Relaxed crystal structures

Dy2SeS (R3m), relaxed in r2SCAN+rVV10:
{"group": "R3m", "cell": {"a": 3.87, "c": 20.485}, "sites": [["Dy", "3a", 0, 0, 0], ["Dy", "3a", 0, 0, 0.1846], ["Se", "3a", 0, 0, 0.4244], ["S", "3a", 0, 0, 0.5945]]}

Hg2TeSe (R3m), relaxed in r2SCAN+rVV10:
{"group": "R3m", "cell": {"a": 4.484, "c": 21.947}, "sites": [["Hg", "3a", 0, 0, 0], ["Hg", "3a", 0, 0, 0.4906], ["Te", "3a", 0, 0, 0.6192], ["Se", "3a", 0, 0, 0.1208]]}

MoSb2Se (P21/c), relaxed in r2SCAN+rVV10:
{"group": "P2_1/c", "cell": {"a": 6.579, "b": 6.557, "c": 18.438, "beta": 93.97}, "sites": [["Mo", "4e", 0.1717, 0.124, 0.0056], ["Mo", "4e", 0.1721, 0.6256, 0.0056], ["Sb", "4e", 0.2998, 0.0971, 0.274], ["Sb", "4e", 0.299, 0.6519, 0.2737], ["Sb", "4e", 0.4257, 0.125, 0.4257], ["Sb", "4e", 0.4253, 0.6243, 0.4253], ["Se", "4e", 0.0884, 0.1252, 0.6006], ["Se", "4e", 0.0874, 0.6251, 0.6009]]}

Ce2SeS (P4/mmm), relaxed in r2SCAN+rVV10:
{"group": "P4/mmm", "cell": {"a": 4.172, "c": 5.889}, "sites": [["Ce", "1a", 0, 0, 0], ["Ce", "1d", 0.5, 0.5, 0.5], ["Se", "1b", 0, 0, 0.5], ["S", "1c", 0.5, 0.5, 0]]}

Dy2AsSe (Pmmn), relaxed in r2SCAN+rVV10:
{"group": "Pmmn", "origin": 2, "cell": {"a": 4.068, "b": 5.74, "c": 8.137}, "sites": [["Dy", "2a", 0.25, 0.25, 0.136], ["Dy", "2a", 0.25, 0.25, 0.6166], ["As", "2b", 0.25, 0.75, 0.6266], ["Se", "2b", 0.25, 0.75, 0.1222]]}

Dy2AsS (Pmmn), relaxed in r2SCAN+rVV10:
{"group": "Pmmn", "origin": 2, "cell": {"a": 3.994, "b": 5.638, "c": 7.963}, "sites": [["Dy", "2a", 0.25, 0.25, 0.1241], ["Dy", "2a", 0.25, 0.25, 0.6251], ["As", "2b", 0.25, 0.75, 0.6282], ["S", "2b", 0.25, 0.75, 0.1226]]}
